Relaxed structures from a DFT study of an O vacancy holding one H in amorphous In-Ga-Zn oxide (In:Ga:Zn = 2:1:2)

They can include metastable forms and reference structures, such as a clean host or a free molecule. Learned potentials proposed many of the starting structures, and made any amorphous part.

A periodic cell (Ga14HIn28O90Zn28, charge +1), relaxed in r2SCAN:
161
Lattice="12.817 0 0 0 12.817 0 0 0 12.817" pbc="T T T"
Zn 6.339 0.794 0.068
O 2.203 5.909 0.109
Ga 3.241 7.445 0.117
Zn 8.365 7.933 0.098
Ga 0.711 12.735 0.146
In 3.567 1.82 0.22
O 2.258 8.945 0.3
O 5.846 8.97 0.423
O 7.022 11.851 0.613
O 8.828 9.664 0.75
Zn 10.679 10.992 0.659
O 7.607 6.264 0.797
O 2.356 3.356 0.915
O 11.92 9.462 0.878
O 2.253 0.457 1.047
O 11.953 12.486 0.975
O 12.238 2.808 1.153
Zn 10.979 7.788 1.19
O 4.198 11.263 1.161
O 9.159 1.392 1.381
O 5.272 1.765 1.409
Zn 11.029 4.402 1.365
O 12.061 6.102 1.426
Zn 5.876 7.268 1.438
Ga 5.872 10.533 1.386
Zn 11.149 1.225 1.665
Zn 3.014 5.104 1.782
O 3.942 7.073 1.831
Zn 8.279 12.433 1.993
Ga 1.022 3.023 2.081
Ga 2.942 12.01 2.241
Zn 0.146 9.669 2.473
O 9.774 11.243 2.544
O 9.718 7.875 2.646
O 1.333 11.205 2.583
Ga 8.859 9.581 2.716
Ga 5.593 2.976 2.763
O 7.28 3.69 2.843
O 4.466 4.438 2.841
In 8.158 5.667 2.796
O 7.028 10.178 2.769
O 9.91 4.229 2.946
O 1.322 4.707 3.038
In 0.249 6.442 3.238
O 1.151 8.223 3.216
O 6.461 7.04 3.321
Zn 3.09 8.305 3.296
In 8.79 2.288 3.376
O 7.708 0.437 3.633
O 10.714 1.229 3.588
O 1.298 2.054 3.624
O 4.278 9.722 3.859
O 3.093 12.571 3.977
O 12.13 10.366 4.196
In 10.736 12.012 4.232
In 4.901 5.861 4.281
In 6.279 9.105 4.347
Ga 0.973 11.639 4.336
O 5.345 2.22 4.44
Zn 12.344 1.738 4.526
Zn 10.14 7.645 4.559
O 8.692 9.242 4.668
In 3.367 1.677 4.796
Zn 1.148 3.88 4.819
O 8.922 6.088 4.758
O 11.768 6.131 4.801
O 3.318 7.015 4.811
In 10.31 4.486 5.037
Ga 7.456 12.326 5.193
O 12.604 12.781 5.171
O 12.168 3.398 5.446
In 3.857 11.1 5.443
O 8.76 2.957 5.458
O 6.155 11.024 5.542
Zn 6.679 3.13 5.646
O 6.285 5.122 5.623
O 2.717 3.398 5.711
O 1.74 10.666 5.672
O 9.254 11.942 5.724
Zn 7.548 6.722 5.889
O 6.185 8.062 6.113
In 12.802 9.495 6.052
O 10.954 8.253 6.263
O 3.817 0.293 6.444
O 7.255 0.801 6.514
In 9.602 9.951 6.482
O 0.946 7.799 6.747
In 3.065 7.652 6.79
In 12.156 6.453 6.912
O 3.871 9.67 7.13
In 9.07 1.546 7.179
O 11.101 1.587 7.175
O 10.682 4.791 7.191
O 11.498 10.806 7.151
Zn 12.104 12.696 7.196
Ga 11.938 3.255 7.437
O 3.869 5.832 7.441
In 5.473 0.982 7.548
O 5.868 3.108 7.481
O 0.599 4.592 7.489
In 6.006 9.696 7.467
In 2.678 4.123 7.657
In 5.88 5.258 7.708
O 7.833 6.284 7.83
Zn 2.556 0.667 7.931
O 8.135 9.879 7.952
O 0.735 0.489 8.23
O 5.788 11.687 8.338
O 3.372 2.346 8.461
In 9.143 4.826 8.602
O 8.578 2.908 8.722
O 2.778 7.905 9.01
In 2.912 10.034 9.03
Zn 7.676 11.501 9.035
O 12.342 6.509 9.095
O 6.074 8.319 9.087
Zn 11.561 10.155 9.055
O 8.87 0.188 9.212
In 8.203 8.04 9.232
O 12.033 3.385 9.341
O 10.282 8.737 9.346
O 0.779 9.953 9.288
O 2.981 12.144 9.399
Ga 0.377 4.861 9.519
Zn 0.917 7.938 9.537
O 5.822 1.239 9.646
O 2.247 4.965 9.718
O 5.355 5.061 9.694
In 4.829 3.083 9.776
Zn 3.809 6.355 9.818
O 11.605 11.899 9.885
Zn 7.733 1.695 9.956
In 0.85 12.268 10.038
O 9.178 6.08 10.224
In 4.992 12.148 10.306
In 10.975 7.283 10.601
Ga 10.155 12.713 10.569
O 4.123 10.226 10.832
O 6.837 11.16 10.796
In 5.676 8.796 11.086
O 7.84 8.758 11.231
O 10.39 1.535 11.428
In 12.13 2.669 11.382
O 0.089 7.756 11.387
O 0.667 1.085 11.503
O 3.744 3.077 11.485
O 0.212 4.561 11.471
O 4.365 7.212 11.516
Zn 2.316 4.342 11.7
O 7.475 1.946 11.842
O 9.599 11.593 11.912
H 4.763 0.331 11.99
O 1.269 11.246 11.964
Zn 8.882 5.511 12.147
Ga 8.043 10.635 12.104
Zn 0.527 9.405 12.337
O 10.125 7.047 12.466
Zn 3.118 10.526 12.474
Ga 9.096 2.271 12.581
Zn 0.313 6.199 12.609
O 9.835 3.948 12.663

A periodic cell (Ga14HIn28O90Zn28, charge +1), relaxed in HSE06:
161
Lattice="12.817 0 0 0 12.817 0 0 0 12.817" pbc="T T T"
Zn 6.342 0.795 0.051
O 2.202 5.897 0.093
Ga 3.246 7.425 0.1
Zn 8.36 7.948 0.099
Ga 0.722 12.729 0.139
In 3.556 1.827 0.249
O 2.276 8.929 0.25
O 5.846 8.972 0.421
O 7.022 11.857 0.625
Zn 10.691 10.992 0.665
O 7.611 6.275 0.817
O 8.818 9.677 0.752
O 2.357 3.352 0.95
O 11.936 9.464 0.883
O 2.265 0.439 1.043
O 11.97 12.491 0.973
O 12.237 2.819 1.202
Zn 10.977 7.792 1.171
O 4.198 11.247 1.187
O 9.166 1.404 1.38
O 5.278 1.793 1.381
Zn 11.016 4.392 1.367
O 12.053 6.098 1.416
Zn 5.872 7.27 1.444
Ga 5.882 10.533 1.382
Zn 11.157 1.226 1.662
Zn 3.011 5.106 1.786
O 3.935 7.07 1.817
Zn 8.288 12.442 2
Ga 1.016 3.04 2.106
Ga 2.95 12.012 2.261
Zn 0.16 9.671 2.485
O 9.779 11.242 2.545
O 9.743 7.904 2.642
O 1.347 11.207 2.61
Ga 8.861 9.583 2.719
Ga 5.587 2.983 2.751
O 4.487 4.46 2.835
In 8.135 5.649 2.804
O 7.024 10.159 2.769
O 7.276 3.68 2.873
O 9.893 4.233 2.955
O 1.317 4.725 3.054
In 0.22 6.437 3.227
O 1.15 8.192 3.183
O 6.454 7.037 3.328
Zn 3.087 8.293 3.311
In 8.801 2.284 3.376
O 7.721 0.443 3.644
O 10.709 1.214 3.587
O 1.293 2.066 3.641
O 4.269 9.717 3.893
O 3.107 12.58 3.993
O 12.145 10.366 4.212
In 10.747 12.004 4.221
In 4.904 5.873 4.273
O 5.326 2.217 4.414
In 6.27 9.12 4.354
Ga 0.97 11.632 4.353
Zn 12.334 1.737 4.52
Zn 10.123 7.649 4.557
O 8.697 9.235 4.668
In 3.376 1.671 4.83
Zn 1.145 3.872 4.823
O 8.905 6.09 4.75
O 11.763 6.133 4.8
O 3.343 7.02 4.836
In 10.3 4.503 5.03
Ga 7.487 12.31 5.191
O 12.596 12.779 5.168
O 8.759 2.968 5.449
O 12.148 3.404 5.439
O 6.157 11.036 5.54
In 3.854 11.1 5.456
Zn 6.667 3.143 5.598
O 6.26 5.13 5.627
O 2.702 3.378 5.729
O 1.741 10.671 5.686
O 9.274 11.893 5.685
Zn 7.529 6.714 5.902
O 6.205 8.094 6.11
In 12.802 9.506 6.071
O 10.963 8.256 6.262
O 3.838 0.296 6.466
O 7.314 0.754 6.541
In 9.607 9.939 6.474
O 0.948 7.808 6.732
In 3.067 7.657 6.801
In 12.159 6.467 6.9
O 3.878 9.672 7.143
In 9.07 1.606 7.182
O 11.092 1.604 7.181
O 10.668 4.808 7.186
O 11.496 10.8 7.158
Zn 12.104 12.707 7.191
O 5.857 3.061 7.417
Ga 11.926 3.28 7.41
In 5.523 0.95 7.529
O 0.588 4.62 7.465
O 3.869 5.837 7.461
In 6.016 9.702 7.467
In 2.658 4.148 7.65
In 5.864 5.189 7.703
O 7.79 6.267 7.843
O 8.148 9.88 7.945
Zn 2.575 0.675 7.969
O 0.75 0.429 8.236
O 5.808 11.683 8.339
O 3.309 2.389 8.479
In 9.132 4.853 8.589
O 8.564 2.942 8.718
O 2.777 7.912 9.005
In 2.923 10.03 9.037
Zn 7.7 11.507 9.032
O 12.332 6.515 9.084
O 6.09 8.35 9.095
Zn 11.554 10.167 9.06
O 8.881 0.205 9.233
In 8.197 8.056 9.239
O 12.057 3.382 9.306
O 0.792 9.953 9.3
O 10.271 8.742 9.355
O 2.999 12.128 9.413
Ga 0.367 4.875 9.503
Zn 0.918 7.939 9.544
O 5.808 1.244 9.624
O 2.226 4.982 9.712
O 5.335 4.994 9.676
In 4.769 3.042 9.79
Zn 3.814 6.341 9.8
Zn 7.727 1.703 9.949
O 11.606 11.894 9.916
In 0.854 12.235 10.038
O 9.182 6.091 10.208
In 5.01 12.137 10.296
In 10.967 7.29 10.591
Ga 10.156 12.72 10.585
O 4.146 10.223 10.827
O 6.862 11.199 10.8
In 5.674 8.784 11.091
O 7.825 8.77 11.23
In 12.155 2.636 11.305
O 10.405 1.55 11.432
O 0.071 7.741 11.383
O 0.669 1.067 11.49
O 3.695 3.04 11.49
O 0.197 4.531 11.454
O 4.377 7.196 11.503
Zn 2.296 4.333 11.687
O 7.491 1.945 11.837
O 9.603 11.603 11.926
H 4.761 0.323 11.97
O 1.278 11.243 11.963
Zn 8.876 5.525 12.142
Ga 8.046 10.649 12.109
Zn 0.535 9.392 12.34
O 10.112 7.065 12.445
Zn 3.134 10.526 12.474
Ga 9.102 2.28 12.582
Zn 0.31 6.177 12.599
O 9.799 3.963 12.683

A periodic cell (Ga14HIn28O90Zn28, net moment 1 μB), relaxed in r2SCAN:
161
Lattice="12.817 0 0 0 12.817 0 0 0 12.817" pbc="T T T"
O 2.19 5.88 0.145
Zn 8.217 7.923 0.111
Ga 0.797 12.802 0.098
Ga 3.156 7.459 0.164
O 2.235 8.999 0.293
O 5.917 8.928 0.399
In 3.837 1.928 0.601
O 6.97 11.903 0.556
O 8.81 9.611 0.683
Zn 10.814 11.136 0.697
O 11.903 9.525 0.801
O 2.386 3.409 0.93
O 7.497 6.263 0.946
O 2.339 0.472 0.987
O 12.148 2.924 1.027
O 12.04 12.632 0.973
Zn 10.934 7.843 1.074
O 4.186 11.222 1.139
Zn 10.83 4.495 1.236
O 9.072 1.45 1.349
Ga 5.852 10.497 1.334
O 11.991 6.113 1.374
Zn 5.816 7.249 1.495
Zn 11.085 1.324 1.594
Zn 3.032 5.15 1.923
O 3.885 7.116 1.857
Ga 0.941 3.085 1.971
Zn 8.183 12.512 2.008
Ga 2.903 11.986 2.187
Zn 0.072 9.669 2.446
O 1.28 11.177 2.511
O 9.734 11.319 2.467
O 9.851 8.034 2.649
O 4.386 1.816 2.661
Ga 8.879 9.634 2.677
O 7.05 10.265 2.709
In 8.034 5.621 2.847
O 9.824 4.209 2.913
O 7.15 3.656 3.021
O 1.274 4.729 3.005
O 1.103 8.232 3.147
O 4.41 4.652 3.196
In 0.192 6.459 3.17
Zn 3.038 8.394 3.284
In 8.737 2.289 3.381
Ga 5.443 3.144 3.376
O 6.423 7.137 3.389
O 10.657 1.224 3.537
O 1.17 2.045 3.46
O 7.623 0.463 3.684
O 4.29 9.762 3.846
O 2.913 12.45 3.987
O 12.035 10.326 4.166
In 10.722 12.014 4.189
In 6.32 9.181 4.317
Ga 1.041 11.647 4.287
Zn 12.312 1.714 4.454
Zn 10.176 7.673 4.516
In 3.351 1.605 4.582
In 4.893 6.136 4.571
O 8.657 9.31 4.639
Zn 1.14 3.825 4.725
O 8.943 6.112 4.715
O 11.765 6.156 4.775
O 3.169 7.158 4.825
In 10.348 4.497 4.971
O 5.377 2.446 5.127
O 12.607 12.747 5.099
Ga 7.399 12.348 5.261
O 12.158 3.382 5.377
O 8.834 2.95 5.482
In 3.852 11.069 5.487
O 1.699 10.605 5.641
O 6.153 10.999 5.559
O 2.523 3.105 5.734
O 9.255 12.002 5.737
O 6.341 5.298 5.755
Zn 6.973 3.481 5.887
Zn 7.648 6.802 5.913
O 6.146 8.026 6.04
In 12.743 9.499 6.015
O 10.905 8.245 6.261
O 3.873 0.27 6.37
In 9.585 9.96 6.459
O 7.245 0.73 6.661
In 2.943 7.657 6.82
O 0.85 7.833 6.811
In 12.123 6.43 6.907
In 9.155 1.37 7.096
O 11.177 1.531 7.081
O 10.709 4.753 7.128
Zn 12.189 12.659 7.122
In 5.396 1.534 7.228
O 3.877 5.797 7.176
O 3.837 9.627 7.152
O 11.479 10.797 7.185
Ga 11.975 3.226 7.363
O 0.629 4.601 7.422
In 5.995 9.539 7.491
In 2.709 4.115 7.552
Zn 2.608 0.65 7.821
O 6.248 3.448 7.779
O 7.958 6.262 7.823
In 5.873 5.611 7.898
O 8.165 9.655 7.922
O 0.788 0.488 8.181
O 3.581 2.363 8.283
In 9.132 4.638 8.502
O 5.943 11.376 8.463
O 8.86 2.672 8.719
O 2.723 7.813 9.01
O 6.031 8.025 8.969
O 12.378 6.466 9.081
In 2.9 9.953 9.058
Zn 11.514 10.143 9.104
Zn 7.782 11.238 9.117
O 12.123 3.318 9.265
In 8.252 7.874 9.268
O 0.763 9.937 9.319
O 2.957 12.084 9.286
O 8.863 12.809 9.294
O 5.785 1.215 9.41
Ga 0.42 4.814 9.468
Zn 0.848 7.935 9.514
O 10.258 8.735 9.533
O 2.285 4.817 9.679
Zn 7.68 1.573 9.755
In 4.869 3.092 9.841
O 5.185 5.116 9.78
Zn 3.639 6.307 9.982
O 11.609 11.882 9.962
In 0.859 12.269 9.993
O 9.457 5.822 10.102
In 4.94 12.123 10.064
In 11.006 7.16 10.629
Ga 10.18 12.766 10.616
O 4.201 10.153 10.762
O 7.195 10.358 10.811
In 5.742 8.604 11.038
O 7.535 7.425 11.191
In 12.139 2.671 11.329
O 0.657 1.094 11.425
O 10.359 1.625 11.43
O 0.242 4.547 11.427
O 0.097 7.736 11.402
O 3.796 2.936 11.573
O 4.246 7.239 11.557
O 7.428 1.856 11.682
Zn 2.341 4.22 11.788
H 4.872 12.8 11.772
Zn 8.619 5.644 11.939
O 1.31 11.282 11.92
O 9.633 11.8 12.087
Zn 0.53 9.443 12.284
Ga 8.128 10.81 12.275
O 10.032 7.027 12.446
Zn 3.168 10.511 12.382
Ga 8.976 2.324 12.524
Zn 6.18 0.72 12.553
Zn 0.318 6.16 12.603
O 9.492 4.061 12.684

A periodic cell (Ga14HIn28O90Zn28, net moment 1 μB), relaxed in HSE06:
161
Lattice="12.817 0 0 0 12.817 0 0 0 12.817" pbc="T T T"
O 2.191 5.879 0.125
Ga 3.176 7.443 0.142
Zn 8.231 7.916 0.106
Ga 0.797 12.796 0.083
O 2.259 8.982 0.253
O 5.901 8.941 0.401
In 3.8 1.922 0.61
O 6.977 11.905 0.574
O 8.797 9.605 0.699
Zn 10.831 11.129 0.715
O 11.922 9.521 0.82
O 2.368 3.409 0.939
O 2.332 0.456 0.985
O 7.507 6.275 0.976
O 12.052 12.632 0.97
O 12.14 2.932 1.051
Zn 10.933 7.843 1.068
Zn 10.822 4.489 1.233
O 4.187 11.223 1.165
O 9.078 1.467 1.346
Ga 5.857 10.505 1.34
O 11.991 6.109 1.368
Zn 5.824 7.261 1.496
Zn 11.094 1.321 1.586
O 3.888 7.107 1.844
Zn 3.022 5.148 1.912
Ga 0.925 3.104 1.982
Zn 8.205 12.52 2.016
Ga 2.901 11.994 2.205
Zn 0.085 9.667 2.474
O 1.293 11.174 2.543
O 9.739 11.311 2.479
O 4.367 1.811 2.651
O 9.881 8.056 2.656
Ga 8.879 9.63 2.687
O 7.043 10.246 2.717
O 9.814 4.218 2.919
In 8.024 5.612 2.857
O 7.153 3.651 3.048
O 1.268 4.742 3.013
O 1.108 8.2 3.126
O 4.429 4.645 3.157
In 0.169 6.453 3.163
Ga 5.438 3.127 3.349
Zn 3.038 8.377 3.298
In 8.752 2.292 3.372
O 6.422 7.15 3.395
O 10.652 1.208 3.528
O 1.153 2.063 3.465
O 7.64 0.475 3.686
O 4.279 9.757 3.882
O 2.913 12.464 4.003
O 12.054 10.337 4.191
In 10.727 12.007 4.191
In 6.31 9.198 4.333
Ga 1.038 11.652 4.308
Zn 12.297 1.715 4.443
In 4.9 6.134 4.507
Zn 10.159 7.678 4.524
In 3.364 1.605 4.594
O 8.663 9.299 4.643
Zn 1.134 3.812 4.725
O 8.927 6.112 4.717
O 11.764 6.155 4.774
O 3.206 7.149 4.848
In 10.346 4.516 4.964
O 5.37 2.42 5.093
O 12.597 12.753 5.101
Ga 7.42 12.35 5.257
O 12.141 3.384 5.374
O 8.844 2.969 5.462
In 3.848 11.072 5.499
O 6.153 11.023 5.553
O 2.537 3.114 5.724
O 6.306 5.301 5.727
O 1.698 10.623 5.665
O 9.261 11.968 5.709
Zn 6.958 3.475 5.812
Zn 7.622 6.797 5.923
In 12.749 9.514 6.04
O 6.169 8.066 6.053
O 10.919 8.252 6.263
O 3.883 0.271 6.383
In 9.586 9.953 6.455
O 7.271 0.736 6.653
In 2.96 7.657 6.828
O 0.867 7.832 6.773
In 12.137 6.444 6.896
In 9.138 1.452 7.085
O 11.154 1.55 7.093
O 10.706 4.773 7.119
Zn 12.172 12.675 7.122
In 5.409 1.52 7.222
O 3.859 5.797 7.243
O 3.844 9.632 7.164
O 11.471 10.795 7.189
Ga 11.962 3.245 7.347
O 0.624 4.604 7.409
In 2.692 4.112 7.546
In 6.005 9.56 7.502
O 6.274 3.401 7.697
Zn 2.611 0.645 7.84
O 7.906 6.239 7.841
In 5.862 5.493 7.857
O 8.18 9.664 7.919
O 0.788 0.451 8.188
O 3.574 2.373 8.273
In 9.142 4.663 8.496
O 5.96 11.389 8.475
O 8.845 2.709 8.723
O 2.724 7.822 9.006
O 6.053 8.102 9.006
O 12.384 6.473 9.068
In 2.907 9.949 9.063
Zn 11.498 10.152 9.105
Zn 7.796 11.227 9.14
O 12.129 3.325 9.244
In 8.225 7.877 9.268
O 0.772 9.937 9.311
O 2.961 12.075 9.295
O 8.85 12.815 9.348
O 5.77 1.23 9.406
Ga 0.417 4.823 9.459
Zn 0.858 7.937 9.529
O 10.238 8.735 9.527
O 2.275 4.814 9.673
O 5.192 5.049 9.749
Zn 7.676 1.58 9.762
In 4.806 3.052 9.864
Zn 3.672 6.296 9.944
O 11.602 11.875 9.985
In 0.852 12.242 9.99
O 9.473 5.837 10.082
In 4.938 12.119 10.056
In 10.999 7.178 10.611
Ga 10.177 12.761 10.643
O 4.202 10.159 10.759
O 7.21 10.359 10.838
In 5.749 8.617 11.053
O 7.536 7.412 11.193
In 12.147 2.653 11.277
O 0.649 1.082 11.41
O 10.369 1.63 11.439
O 0.227 4.526 11.414
O 0.08 7.729 11.397
O 4.267 7.226 11.536
O 3.758 2.912 11.587
O 7.432 1.867 11.69
Zn 2.318 4.214 11.786
H 4.88 12.792 11.754
Zn 8.627 5.652 11.919
O 1.312 11.279 11.914
O 9.642 11.797 12.114
Zn 0.539 9.428 12.302
Ga 8.137 10.813 12.297
O 10.041 7.038 12.428
Zn 3.179 10.518 12.388
Ga 8.979 2.337 12.521
Zn 6.193 0.722 12.561
Zn 0.315 6.148 12.593
O 9.475 4.072 12.684

A periodic cell (Ga14HIn28O90Zn28, charge -1), relaxed in r2SCAN:
161
Lattice="12.817 0 0 0 12.817 0 0 0 12.817" pbc="T T T"
Zn 8.113 7.764 0.054
Ga 0.825 12.808 0.113
O 2.094 5.843 0.17
Ga 3.076 7.405 0.154
O 2.187 8.963 0.228
O 5.904 8.834 0.341
O 7.034 11.761 0.4
O 8.777 9.441 0.647
H 5.572 1.386 0.673
In 3.835 1.937 0.713
O 11.881 9.52 0.715
Zn 10.865 11.172 0.683
O 2.391 0.436 1.002
O 2.395 3.411 1.036
O 7.388 6.212 1
Zn 10.843 7.866 0.954
O 12.073 12.659 1.011
O 12.135 2.952 1.091
O 4.217 11.174 1.086
Zn 10.763 4.481 1.238
Ga 5.89 10.439 1.217
O 9.046 1.415 1.326
O 11.911 6.104 1.311
Zn 5.738 7.2 1.53
Zn 11.068 1.351 1.581
O 3.807 7.094 1.851
Zn 8.139 12.485 1.904
Ga 0.907 3.108 2.041
Zn 3.009 5.163 2.031
Ga 2.929 11.884 2.16
Zn 0.049 9.608 2.353
O 1.288 11.096 2.421
O 9.706 11.292 2.385
O 9.943 8.078 2.635
Ga 8.864 9.6 2.621
O 7.03 10.242 2.645
O 4.298 1.889 2.853
O 9.744 4.2 2.906
In 7.919 5.583 2.891
O 1.228 4.749 3.049
O 7.067 3.626 3.084
In 0.091 6.456 3.098
O 1.062 8.198 3.109
O 4.381 4.713 3.338
Zn 2.991 8.386 3.283
In 8.679 2.268 3.353
O 6.343 7.167 3.415
O 10.622 1.217 3.517
O 1.124 2.035 3.513
O 7.586 0.419 3.608
Ga 5.37 3.185 3.591
O 4.238 9.777 3.807
O 2.849 12.398 3.942
O 12.033 10.315 4.084
In 10.707 11.997 4.101
Ga 0.984 11.567 4.194
In 6.278 9.207 4.278
Zn 12.24 1.704 4.513
Zn 10.165 7.667 4.481
In 3.109 1.577 4.561
O 8.616 9.311 4.598
O 8.902 6.141 4.694
In 4.866 6.197 4.725
Zn 1.073 3.923 4.81
O 11.731 6.163 4.75
O 3.115 7.211 4.847
In 10.292 4.512 4.95
O 12.601 12.705 5.029
Ga 7.404 12.332 5.201
O 12.102 3.417 5.33
O 5.451 2.599 5.372
O 8.843 2.927 5.443
O 6.109 11.031 5.529
In 3.784 11.064 5.451
O 1.656 10.544 5.564
O 2.513 3.165 5.714
O 9.262 11.989 5.659
O 6.394 5.419 5.817
Zn 7.06 3.62 5.998
Zn 7.695 6.929 5.956
O 6.109 8.103 6.036
In 12.701 9.472 5.963
O 10.873 8.257 6.22
O 3.798 0.275 6.312
In 9.563 9.97 6.422
O 7.282 0.684 6.63
In 2.892 7.689 6.84
O 11.244 1.498 6.915
In 12.075 6.409 6.888
O 0.793 7.843 6.851
In 9.205 1.357 7.021
O 10.652 4.745 7.109
O 3.94 5.856 7.122
O 3.785 9.668 7.145
Zn 12.235 12.626 7.069
In 5.402 1.428 7.158
O 11.477 10.783 7.158
Ga 11.913 3.232 7.32
O 0.625 4.619 7.329
In 2.754 4.174 7.519
In 5.944 9.626 7.468
Zn 2.65 0.678 7.877
O 8.107 6.567 7.857
O 8.11 9.783 7.862
O 6.942 3.918 7.953
In 5.967 5.867 7.995
O 0.824 0.425 8.153
O 3.66 2.414 8.216
In 8.925 4.602 8.415
O 5.826 11.404 8.552
O 9.205 2.564 8.706
O 5.949 8.026 8.918
O 12.393 6.429 9.039
O 2.706 7.82 9.012
In 2.935 9.98 9.087
Zn 11.535 10.156 9.088
Zn 7.668 11.311 9.131
O 5.909 1.434 9.21
O 12.246 3.222 9.182
In 8.228 8.138 9.312
O 8.849 12.764 9.314
Ga 0.425 4.778 9.407
O 0.784 9.946 9.36
O 2.986 12.117 9.352
Zn 0.816 7.939 9.471
O 10.296 8.726 9.496
Zn 7.794 1.683 9.649
O 2.27 4.781 9.61
O 5.075 5.087 9.703
In 4.829 3.079 9.911
O 11.623 11.9 9.931
Zn 3.55 6.269 9.973
In 0.872 12.271 10
O 9.643 5.475 10.105
In 4.934 12.22 10.262
In 10.951 7.048 10.524
Ga 10.168 12.733 10.603
O 7.452 9.988 10.671
O 4.223 10.076 10.773
In 5.688 8.466 11.018
O 7.497 7.2 11.091
In 12.115 2.638 11.233
O 0.028 7.702 11.346
O 0.674 1.1 11.438
O 0.243 4.494 11.383
O 10.385 1.56 11.483
O 7.457 1.835 11.569
O 3.757 2.925 11.643
O 4.189 7.128 11.571
Zn 8.643 5.529 11.79
Zn 2.29 4.175 11.864
O 1.308 11.283 11.928
O 9.675 11.695 12.047
Zn 6.18 0.499 12.19
Zn 0.498 9.425 12.185
Ga 8.212 10.636 12.187
O 9.971 6.983 12.355
Zn 3.157 10.471 12.35
Ga 8.938 2.285 12.498
Zn 0.24 6.133 12.543
O 9.419 4.018 12.729

A periodic cell (Ga14HIn28O90Zn28, charge -1), relaxed in HSE06:
161
Lattice="12.817 0 0 0 12.817 0 0 0 12.817" pbc="T T T"
Zn 8.121 7.753 0.046
O 2.09 5.828 0.135
Ga 3.084 7.376 0.132
Ga 0.828 12.806 0.093
O 2.202 8.935 0.194
O 5.886 8.844 0.338
O 7.03 11.763 0.412
H 5.54 1.388 0.672
In 3.82 1.934 0.728
O 8.758 9.435 0.656
O 11.891 9.516 0.729
Zn 10.873 11.166 0.696
Zn 10.845 7.86 0.949
O 2.384 0.434 1
O 7.39 6.226 1.027
O 12.08 12.662 0.99
O 2.405 3.413 1.064
O 4.207 11.162 1.107
O 12.141 2.964 1.181
Zn 10.768 4.463 1.249
Ga 5.888 10.443 1.221
O 9.06 1.427 1.327
O 11.916 6.098 1.306
Zn 5.739 7.216 1.535
Zn 11.086 1.349 1.589
O 3.801 7.073 1.833
Zn 8.153 12.496 1.907
Zn 3.021 5.16 2.045
Ga 0.921 3.125 2.079
Ga 2.917 11.889 2.167
Zn 0.046 9.611 2.38
O 1.287 11.098 2.443
O 9.706 11.288 2.396
O 9.972 8.107 2.636
Ga 8.861 9.599 2.624
O 7.023 10.227 2.648
O 4.292 1.893 2.873
O 9.725 4.207 2.911
In 7.902 5.574 2.897
O 7.065 3.624 3.105
O 1.24 4.766 3.074
In 0.082 6.45 3.088
O 1.06 8.175 3.088
In 8.684 2.273 3.349
Zn 2.987 8.369 3.292
O 4.401 4.713 3.35
O 6.333 7.18 3.424
O 10.613 1.202 3.521
O 1.139 2.045 3.541
O 7.597 0.433 3.611
Ga 5.369 3.18 3.61
O 4.229 9.77 3.835
O 2.849 12.4 3.95
O 12.039 10.325 4.106
In 10.704 11.992 4.107
Ga 0.983 11.571 4.21
In 6.269 9.224 4.287
Zn 12.234 1.706 4.497
Zn 10.15 7.673 4.481
In 3.099 1.572 4.567
O 8.617 9.294 4.601
O 8.886 6.142 4.686
In 4.877 6.211 4.707
O 11.725 6.169 4.738
Zn 1.079 3.933 4.838
In 10.289 4.534 4.934
O 3.136 7.206 4.865
O 12.593 12.708 5.026
Ga 7.413 12.338 5.2
O 12.09 3.425 5.308
O 5.466 2.603 5.39
O 8.849 2.953 5.428
In 3.78 11.062 5.459
O 6.107 11.052 5.521
O 1.65 10.559 5.582
O 9.257 11.956 5.636
O 2.531 3.164 5.718
O 6.367 5.447 5.832
Zn 7.058 3.649 5.989
Zn 7.688 6.94 5.963
O 6.122 8.137 6.039
In 12.698 9.489 5.979
O 10.88 8.267 6.217
O 3.801 0.274 6.316
In 9.556 9.963 6.416
O 7.301 0.699 6.624
In 2.892 7.688 6.844
O 0.799 7.848 6.812
O 11.226 1.515 6.904
In 12.088 6.422 6.867
In 9.193 1.432 7.001
O 10.655 4.764 7.088
Zn 12.221 12.641 7.063
In 5.403 1.42 7.15
O 3.93 5.868 7.171
O 3.784 9.665 7.151
O 11.463 10.784 7.158
Ga 11.909 3.255 7.276
O 0.634 4.637 7.286
In 2.761 4.177 7.513
In 5.944 9.625 7.478
Zn 2.646 0.669 7.892
O 6.994 3.957 7.931
O 8.106 6.583 7.866
O 8.114 9.784 7.862
In 5.975 5.857 8.002
O 0.82 0.386 8.163
O 3.644 2.412 8.215
In 8.946 4.622 8.407
O 5.83 11.397 8.553
O 9.205 2.579 8.704
O 5.953 8.03 8.925
O 12.396 6.432 9.019
O 2.697 7.826 9.006
O 12.268 3.229 9.123
In 2.934 9.97 9.084
Zn 11.518 10.162 9.084
Zn 7.672 11.302 9.14
O 5.911 1.474 9.184
In 8.219 8.146 9.309
Ga 0.428 4.788 9.382
O 0.786 9.944 9.355
O 2.984 12.095 9.355
O 8.831 12.762 9.37
Zn 0.818 7.937 9.489
O 10.283 8.722 9.494
O 2.262 4.781 9.589
Zn 7.796 1.682 9.656
O 5.077 5.048 9.687
In 4.785 3.056 9.916
Zn 3.568 6.262 9.941
O 11.615 11.886 9.96
In 0.867 12.229 9.996
O 9.675 5.469 10.092
In 4.928 12.188 10.259
In 10.947 7.057 10.506
Ga 10.161 12.72 10.631
O 7.451 9.987 10.687
O 4.221 10.064 10.763
In 5.692 8.461 11.021
In 12.123 2.597 11.12
O 7.503 7.201 11.082
O 0.011 7.684 11.342
O 0.669 1.08 11.409
O 0.229 4.448 11.355
O 10.397 1.565 11.477
O 7.466 1.844 11.58
O 3.731 2.896 11.646
O 4.201 7.118 11.55
Zn 8.673 5.525 11.772
Zn 2.272 4.152 11.867
O 1.313 11.277 11.927
O 9.669 11.689 12.073
Zn 6.187 0.502 12.174
Zn 0.502 9.403 12.209
Ga 8.204 10.635 12.203
O 9.977 6.994 12.336
Zn 3.164 10.457 12.354
Ga 8.95 2.29 12.499
Zn 0.233 6.1 12.527
O 9.416 4.02 12.735
